Relaxed crystal structures

La3Bi5O12 (I213), relaxed in r2SCAN+U:
{"group": "I2_13", "cell": {"a": 11.223}, "sites": [["La", "12b", 0.9731, 0, 0.25], ["Bi", "12b", 0.4726, 0, 0.25], ["Bi", "8a", 0.2525, 0.2525, 0.2525], ["O", "24c", 0.4059, 0.1397, 0.3958], ["O", "24c", 0.613, 0.8338, 0.6388]]}

La3Bi5O12 (I-43m), relaxed in r2SCAN+U:
{"group": "I-43m", "cell": {"a": 11.356}, "sites": [["La", "12d", 0.25, 0.5, 0], ["Bi", "8c", 0.2446, 0.2446, 0.2446], ["Bi", "12e", 0.2787, 0, 0], ["O", "24g", 0.1032, 0.1032, 0.3884], ["O", "24g", 0.1359, 0.1359, 0.6621]]}

Y3Bi5O12 (I213), relaxed in r2SCAN+U:
{"group": "I2_13", "cell": {"a": 10.974}, "sites": [["Y", "12b", 0.9631, 0, 0.25], ["Bi", "12b", 0.4615, 0, 0.25], ["Bi", "8a", 0.2251, 0.2251, 0.2251], ["O", "24c", 0.3595, 0.1478, 0.3516], ["O", "24c", 0.5931, 0.8717, 0.6006]]}

Y3Bi5O12 (P212121), relaxed in r2SCAN+U:
{"group": "P2_12_12_1", "cell": {"a": 10.562, "b": 11.169, "c": 11.032}, "sites": [["Y", "4a", 1.0087, -0.0104, 0.2455], ["Y", "4a", 0.278, 0.9947, 0.0115], ["Y", "4a", -0.0211, 0.2428, 1.0347], ["Bi", "4a", 0.5032, 0.0247, 0.2507], ["Bi", "4a", 0.2558, 0.4888, -0.0135], ["Bi", "4a", -0.0174, 0.2541, 0.4834], ["Bi", "4a", 0.2378, 0.236, 0.2338], ["Bi", "4a", 0.755, 0.744, 0.7541], ["O", "4a", 0.1398, 0.1179, 0.1134], ["O", "4a", 0.6526, 0.625, 0.6261], ["O", "4a", 0.6218, 0.867, 0.6676], ["O", "4a", 0.8603, 0.4336, 0.6308], ["O", "4a", 0.6415, 0.6338, 0.8675], ["O", "4a", 0.1143, 0.3666, 0.1347], ["O", "4a", 0.4053, 0.1443, 0.1192], ["O", "4a", 0.0951, 0.134, 0.3734], ["O", "4a", 0.3926, 0.4027, 0.0937], ["O", "4a", 0.1092, 0.3908, 0.4026], ["O", "4a", 0.9107, 0.6053, 0.8528], ["O", "4a", 0.6925, 0.8588, 0.9104]]}

Lu3Bi5O12 (P212121), relaxed in r2SCAN+U:
{"group": "P2_12_12_1", "cell": {"a": 10.514, "b": 11.024, "c": 10.912}, "sites": [["Lu", "4a", 0.0135, 0.9897, 0.2451], ["Lu", "4a", 0.2779, 0.9959, 0.0101], ["Lu", "4a", 0.9771, 0.2444, 0.0381], ["Bi", "4a", 0.5019, 0.0245, 0.2505], ["Bi", "4a", 0.2545, 0.4875, 0.9813], ["Bi", "4a", 0.9829, 0.2547, 0.4836], ["Bi", "4a", 0.2377, 0.2407, 0.2307], ["Bi", "4a", 0.7571, 0.7438, 0.7552], ["O", "4a", 0.141, 0.1215, 0.107], ["O", "4a", 0.6537, 0.6248, 0.6257], ["O", "4a", 0.6159, 0.8656, 0.6738], ["O", "4a", 0.8579, 0.4351, 0.6301], ["O", "4a", 0.6435, 0.6297, 0.8677], ["O", "4a", 0.1091, 0.371, 0.1339], ["O", "4a", 0.4084, 0.1436, 0.1171], ["O", "4a", 0.0951, 0.1319, 0.3726], ["O", "4a", 0.3876, 0.396, 0.0904], ["O", "4a", 0.107, 0.3933, 0.3977], ["O", "4a", 0.9088, 0.6052, 0.8567], ["O", "4a", 0.6983, 0.8547, 0.9177]]}

La3Bi5O12 (P1), relaxed in r2SCAN+U:
{"group": "P1", "cell": {"a": 9.855, "b": 9.854, "c": 9.885, "alpha": 110.18, "beta": 109.54, "gamma": 109.38}, "sites": [["La", "1a", 0.465, 0.465, 0.465], ["La", "1a", 0.4783, 0.7255, 0.2328], ["La", "1a", 0.2293, 0.4703, 0.7265], ["La", "1a", 0.7234, 0.469, 0.2321], ["La", "1a", 0.233, 0.7302, 0.4804], ["La", "1a", 0.7254, 0.227, 0.4764], ["Bi", "1a", 0.4847, 0.2427, 0.7246], ["Bi", "1a", 0.4885, -0.0279, -0.0202], ["Bi", "1a", -0.0197, 0.4865, -0.0208], ["Bi", "1a", -0.0218, -0.0273, 0.486], ["Bi", "1a", -0.0229, 0.2471, 0.251], ["Bi", "1a", 0.2475, -0.0339, 0.2439], ["Bi", "1a", 0.2506, 0.2428, -0.027], ["Bi", "1a", -0.0179, 0.6927, 0.6961], ["Bi", "1a", 0.694, -0.0138, 0.7], ["Bi", "1a", 0.6959, 0.6902, -0.0144], ["O", "1a", 0.4541, 0.4566, 0.1996], ["O", "1a", 0.4532, 0.1946, 0.4516], ["O", "1a", 0.1993, 0.4581, 0.4609], ["O", "1a", 0.2757, 0.2592, 0.778], ["O", "1a", 0.2635, 0.7679, 0.2624], ["O", "1a", 0.7776, 0.2604, 0.2658], ["O", "1a", 0.4847, 0.6899, -0.0167], ["O", "1a", 0.6846, 0.4719, -0.0191], ["O", "1a", 0.4841, -0.0082, 0.7018], ["O", "1a", 0.697, -0.0176, 0.4883], ["O", "1a", -0.0158, 0.4816, 0.6945], ["O", "1a", -0.016, 0.6917, 0.4857], ["O", "1a", 0.7655, 0.7606, 0.2535], ["O", "1a", 0.765, 0.2562, 0.7649], ["O", "1a", 0.2538, 0.7647, 0.7702], ["O", "1a", 0.5042, 0.4941, 0.7206], ["O", "1a", 0.5017, 0.7225, 0.5087], ["O", "1a", 0.7191, 0.4983, 0.5009], ["O", "1a", 0.1736, 0.4398, -0.0313], ["O", "1a", 0.4473, 0.1746, 0.0027], ["O", "1a", 0.1637, -0.0386, 0.428], ["O", "1a", 0.452, -0.0315, 0.181], ["O", "1a", -0.0194, 0.175, 0.4488], ["O", "1a", -0.0218, 0.4404, 0.1747]]}

La3Bi5O12 (P21), relaxed in r2SCAN+U:
{"group": "P2_1", "cell": {"a": 11.339, "b": 11.399, "c": 11.394, "beta": 90.44}, "sites": [["La", "2a", 0.9905, 0.24, 0.9918], ["La", "2a", 0.5002, 0.742, 0.9944], ["La", "2a", 0.503, -0.0176, 0.2499], ["La", "2a", 0.7556, 0.2402, 0.2462], ["La", "2a", 0.7515, 0.7427, 0.2535], ["La", "2a", 0.248, 0.0006, 0.4967], ["Bi", "2a", 0.2467, 0.0202, 0.9954], ["Bi", "2a", 1.0022, -0.0286, 0.2524], ["Bi", "2a", 0.7539, -0.0121, 0.0334], ["Bi", "2a", 0.9742, 0.4916, 0.2581], ["Bi", "2a", 0.5325, 0.4894, 0.2491], ["Bi", "2a", 0.2587, 0.2133, 0.2465], ["Bi", "2a", 0.2493, 0.7658, 0.2606], ["Bi", "2a", 0.9908, 0.7542, 0.5093], ["Bi", "2a", 0.5057, 0.2382, 0.5034], ["Bi", "2a", 0.7495, -0.0009, 0.4752], ["O", "2a", 0.8689, 0.1117, 0.1158], ["O", "2a", 0.6348, 0.8706, 0.1219], ["O", "2a", 0.8536, 0.8981, 0.3659], ["O", "2a", 0.6491, 0.0925, 0.3566], ["O", "2a", 0.3482, 0.8821, 0.3611], ["O", "2a", 0.1465, 0.1094, 0.3429], ["O", "2a", 0.6365, 0.5974, 0.3554], ["O", "2a", 0.854, 0.3966, 0.3555], ["O", "2a", 0.3708, 0.1068, 0.1409], ["O", "2a", 0.1343, 0.8601, 0.1486], ["O", "2a", 0.619, 0.3686, 0.1403], ["O", "2a", 0.8807, 0.6041, 0.1433], ["O", "2a", 0.8742, 0.1427, 0.4287], ["O", "2a", 0.6153, 0.8539, 0.4119], ["O", "2a", 0.8813, 0.8674, 0.1192], ["O", "2a", 0.6265, 0.1109, 0.1004], ["O", "2a", 0.389, 0.1501, 0.3839], ["O", "2a", 0.0988, 0.8472, 0.3841], ["O", "2a", 0.9052, 0.6379, 0.3901], ["O", "2a", 0.5837, 0.3587, 0.383], ["O", "2a", 0.3849, 0.8045, 0.1392], ["O", "2a", 0.1525, 0.1612, 0.0911], ["O", "2a", 0.9253, 0.3615, 0.1316], ["O", "2a", 0.6227, 0.6126, 0.1135]]}

La5Bi3O12 (P212121), relaxed in r2SCAN+U:
{"group": "P2_12_12_1", "cell": {"a": 10.899, "b": 11.565, "c": 11.363}, "sites": [["La", "4a", 0, 0.9955, 0.2521], ["La", "4a", 0.2663, 0.9929, 0.0128], ["La", "4a", 0.9795, 0.2389, 0.0234], ["La", "4a", 0.9967, 0.2522, 0.4908], ["La", "4a", 0.2386, 0.2388, 0.2404], ["Bi", "4a", 0.5102, 0.03, 0.2422], ["Bi", "4a", 0.2469, 0.4897, 0.9963], ["Bi", "4a", 0.7424, 0.7494, 0.7584], ["O", "4a", 0.1293, 0.1155, 0.1154], ["O", "4a", 0.6683, 0.6332, 0.6254], ["O", "4a", 0.6353, 0.869, 0.6554], ["O", "4a", 0.8938, 0.4007, 0.6265], ["O", "4a", 0.6347, 0.6395, 0.8657], ["O", "4a", 0.1114, 0.3625, 0.1291], ["O", "4a", 0.3968, 0.1375, 0.1256], ["O", "4a", 0.1156, 0.1288, 0.3751], ["O", "4a", 0.3796, 0.4141, 0.1097], ["O", "4a", 0.1409, 0.3795, 0.4037], ["O", "4a", 0.9301, 0.6114, 0.8492], ["O", "4a", 0.663, 0.8734, 0.9007]]}

La3Bi5O12 (C2/m), relaxed in r2SCAN:
{"group": "C2/m", "cell": {"a": 17.144, "b": 3.99, "c": 13.233, "beta": 127.18}, "sites": [["La", "2a", 0, 0, 0], ["La", "4i", 0.1223, 0, 0.3823], ["Bi", "2d", 0, 0.5, 0.5], ["Bi", "4i", 0.2637, 0, 0.7404], ["Bi", "4i", 0.3932, 0, 0.1348], ["O", "4i", 0.0418, 0, 0.8385], ["O", "4i", 0.1051, 0, 0.5631], ["O", "4i", 0.1617, 0, 0.2222], ["O", "4i", 0.287, 0, 0.6009], ["O", "4i", 0.412, 0, 0.992], ["O", "4i", 0.485, 0, 0.6635]]}

La3Bi5O12 (P-1), relaxed in r2SCAN+U:
{"group": "P-1", "cell": {"a": 8.69, "b": 8.126, "c": 13.074, "alpha": 90.06, "beta": 126.02, "gamma": 103.38}, "sites": [["La", "1a", 0, 0, 0], ["La", "1c", 0, 0.5, 0], ["La", "2i", 0.2438, 0.0635, 0.3777], ["La", "2i", 0.2428, 0.5575, 0.382], ["Bi", "2i", -0.0028, 0.2496, 0.4918], ["Bi", "2i", 0.5237, 0.1391, 0.7394], ["Bi", "2i", 0.5263, 0.6272, 0.744], ["Bi", "2i", 0.7795, 0.1958, 0.13], ["Bi", "2i", 0.7803, 0.6952, 0.1341], ["O", "2i", 0.0946, 0.027, 0.8433], ["O", "2i", 0.0921, 0.5192, 0.8418], ["O", "2i", 0.2114, 0.1125, 0.5602], ["O", "2i", 0.2081, 0.4933, 0.5598], ["O", "2i", 0.3278, 0.0826, 0.2227], ["O", "2i", 0.3269, 0.5804, 0.2213], ["O", "2i", 0.5763, 0.1443, 0.6021], ["O", "2i", 0.5698, 0.6433, 0.6014], ["O", "2i", 0.8257, 0.2078, 0.9905], ["O", "2i", 0.816, 0.7031, 0.9866], ["O", "2i", 0.9742, 0.2434, 0.6594], ["O", "2i", 0.9666, 0.7416, 0.6752]]}

La3Bi5O12 (P-1), relaxed in r2SCANh:
{"group": "P-1", "cell": {"a": 8.668, "b": 8.11, "c": 13.034, "alpha": 90.05, "beta": 126, "gamma": 103.42}, "sites": [["La", "1a", 0, 0, 0], ["La", "1c", 0, 0.5, 0], ["La", "2i", 0.2436, 0.0635, 0.3773], ["La", "2i", 0.2427, 0.5574, 0.3818], ["Bi", "2i", -0.0027, 0.2501, 0.4917], ["Bi", "2i", 0.5225, 0.1394, 0.7389], ["Bi", "2i", 0.5261, 0.6274, 0.7441], ["Bi", "2i", 0.7801, 0.1958, 0.1302], ["Bi", "2i", 0.7803, 0.6949, 0.1342], ["O", "2i", 0.0954, 0.0277, 0.8433], ["O", "2i", 0.0925, 0.5189, 0.8418], ["O", "2i", 0.2118, 0.1149, 0.5604], ["O", "2i", 0.2074, 0.4924, 0.5594], ["O", "2i", 0.3282, 0.0831, 0.2227], ["O", "2i", 0.3285, 0.5809, 0.2215], ["O", "2i", 0.5759, 0.1441, 0.6025], ["O", "2i", 0.5692, 0.6431, 0.6018], ["O", "2i", 0.8269, 0.2081, 0.9915], ["O", "2i", 0.8157, 0.7028, 0.9868], ["O", "2i", 0.975, 0.2437, 0.6594], ["O", "2i", 0.9663, 0.7415, 0.676]]}

La3Bi5O12 (P-1), relaxed in r2SCAN+U:
{"group": "P-1", "cell": {"a": 6.964, "b": 7.993, "c": 14.016, "alpha": 103.77, "beta": 93.9, "gamma": 72.49}, "sites": [["La", "2i", 0.449, 0.8398, 0.382], ["La", "2i", 0.4476, 0.3392, 0.3855], ["La", "2i", 0.0014, 0.2496, 0.5016], ["Bi", "2i", 0.988, 0.217, 0.0116], ["Bi", "2i", 0.4288, -0.0413, 0.1184], ["Bi", "2i", 0.4223, 0.4922, 0.12], ["Bi", "2i", -0.1116, -0.066, 0.2667], ["Bi", "2i", -0.1169, 0.4292, 0.268], ["O", "2i", 0.1881, 0.9296, 0.9555], ["O", "2i", 0.3064, 0.5252, 0.9403], ["O", "2i", 0.2863, 0.78, 0.1529], ["O", "2i", 0.1758, 0.1882, 0.1427], ["O", "2i", 0.5346, 0.5163, 0.2671], ["O", "2i", 0.5275, 0.0259, 0.2633], ["O", "2i", 0.81, 0.7333, 0.3279], ["O", "2i", 0.8108, 0.2243, 0.3301], ["O", "2i", 0.0687, 0.4386, 0.3941], ["O", "2i", 0.074, 0.937, 0.3913], ["O", "2i", 0.3596, 0.6493, 0.4704], ["O", "2i", 0.3599, 0.1485, 0.4715]]}
